Relaxed structures: Zr3GaN

In Zr3GaN, a fraction x of the Zr atoms was replaced by V. Every composition used one cell of 10 atoms with 6 of these sites, and the atoms and the lattice relaxed.

Zr3GaN (Cmcm), relaxed in optPBE-vdW (VASP):
{"group": "Cmcm", "cell": {"a": 3.409, "b": 11.481, "c": 8.884}, "sites": [["Ga", "4c", 0, 0.254, 0.25], ["N", "4a", 0, 0, 0], ["Zr", "4c", 0, 0.0506, 0.75], ["Zr", "8f", 0, 0.373, 0.5481]]}

Zr3GaN (Cmcm), relaxed in r2SCAN+D3(BJ)-ATM (our DFT code):
{"group": "Cmcm", "cell": {"a": 3.389, "b": 11.377, "c": 8.825}, "sites": [["Ga", "4c", 0, 0.2528, 0.25], ["N", "4a", 0, 0, 0], ["Zr", "4c", 0, 0.0513, 0.75], ["Zr", "8f", 0, 0.3727, 0.5473]]}

Zr2VGaN (Cmc21), relaxed in PBEsol (our DFT code):
{"group": "Cmc2_1", "cell": {"a": 3.225, "b": 10.644, "c": 8.716}, "sites": [["Ga", "4a", 0, 0.2407, 0.2414], ["N", "4a", 0, 0.0085, 0.0075], ["V", "4a", 0, 0.3773, 0.5366], ["Zr", "4a", 0, 0.0481, 0.7538], ["Zr", "4a", 0, 0.3698, 0.9608]]}

Zr2VGaN (Cmc21), relaxed in optPBE-vdW (VASP):
{"group": "Cmc2_1", "cell": {"a": 3.277, "b": 10.788, "c": 8.816}, "sites": [["Ga", "4a", 0, 0.2413, 0.2412], ["N", "4a", 0, 0.0071, 0.0075], ["V", "4a", 0, 0.3777, 0.5369], ["Zr", "4a", 0, 0.048, 0.7542], ["Zr", "4a", 0, 0.3688, 0.9603]]}

ZrV2GaN (Cmcm), relaxed in PBEsol (our DFT code):
{"group": "Cmcm", "cell": {"a": 2.948, "b": 10.203, "c": 8.758}, "sites": [["Ga", "4c", 0, 0.2352, 0.25], ["N", "4a", 0, 0, 0], ["V", "8f", 0, 0.3689, 0.5202], ["Zr", "4c", 0, 0.0376, 0.75]]}

ZrV2GaN (Cmcm), relaxed in optPBE-vdW (VASP):
{"group": "Cmcm", "cell": {"a": 3.019, "b": 10.309, "c": 8.827}, "sites": [["Ga", "4c", 0, 0.2342, 0.25], ["N", "4a", 0, 0, 0], ["V", "8f", 0, 0.3687, 0.5208], ["Zr", "4c", 0, 0.0401, 0.75]]}

ZrV2GaN (Cmcm), relaxed in r2SCAN+D3(BJ)-ATM (our DFT code):
{"group": "Cmcm", "cell": {"a": 2.948, "b": 10.238, "c": 8.806}, "sites": [["Ga", "4c", 0, 0.2335, 0.25], ["N", "4a", 0, 0, 0], ["V", "8f", 0, 0.367, 0.5191], ["Zr", "4c", 0, 0.0391, 0.75]]}

ZrV2GaN (Cmcm), relaxed in HSE06 (our DFT code):
{"group": "Cmcm", "cell": {"a": 2.914, "b": 10.269, "c": 8.905}, "sites": [["Ga", "4c", 0, 0.2337, 0.25], ["N", "4a", 0, 0, 0], ["V", "8f", 0, 0.3698, 0.5146], ["Zr", "4c", 0, 0.0347, 0.75]]}

ZrV5Ga2N2 (Amm2), relaxed in PBEsol (our DFT code):
{"group": "Amm2", "cell": {"a": 8.271, "b": 2.957, "c": 10.12}, "sites": [["Ga", "2a", 0, 0, 0.2367], ["Ga", "2b", 0.5, 0, 0.7516], ["N", "4c", 0.2633, 0, 0.002], ["V", "2b", 0.5, 0, 0.039], ["V", "4c", 0.2346, 0, 0.6304], ["V", "4c", 0.2907, 0, 0.3735], ["Zr", "2a", 0, 0, 0.9609]]}

ZrV5Ga2N2 (Amm2), relaxed in optPBE-vdW (VASP):
{"group": "Amm2", "cell": {"a": 8.361, "b": 3.008, "c": 10.264}, "sites": [["Ga", "2a", 0, 0, 0.2373], ["Ga", "2b", 0.5, 0, 0.7502], ["N", "4c", 0.2631, 0, 0.0022], ["V", "2b", 0.5, 0, 0.0386], ["V", "4c", 0.2332, 0, 0.6309], ["V", "4c", 0.2923, 0, 0.3736], ["Zr", "2a", 0, 0, 0.9605]]}

V3GaN (Cmcm), relaxed in optPBE-vdW (VASP):
{"group": "Cmcm", "cell": {"a": 2.984, "b": 10.244, "c": 7.901}, "sites": [["Ga", "4c", 0, 0.2583, 0.25], ["N", "4a", 0, 0, 0], ["V", "4c", 0, 0.0332, 0.75], ["V", "8f", 0, 0.3739, 0.5438]]}

V3GaN (Cmcm), relaxed in r2SCAN+D3(BJ)-ATM (our DFT code):
{"group": "Cmcm", "cell": {"a": 2.952, "b": 10.101, "c": 7.804}, "sites": [["Ga", "4c", 0, 0.2578, 0.25], ["N", "4a", 0, 0, 0], ["V", "4c", 0, 0.0348, 0.75], ["V", "8f", 0, 0.3729, 0.544]]}
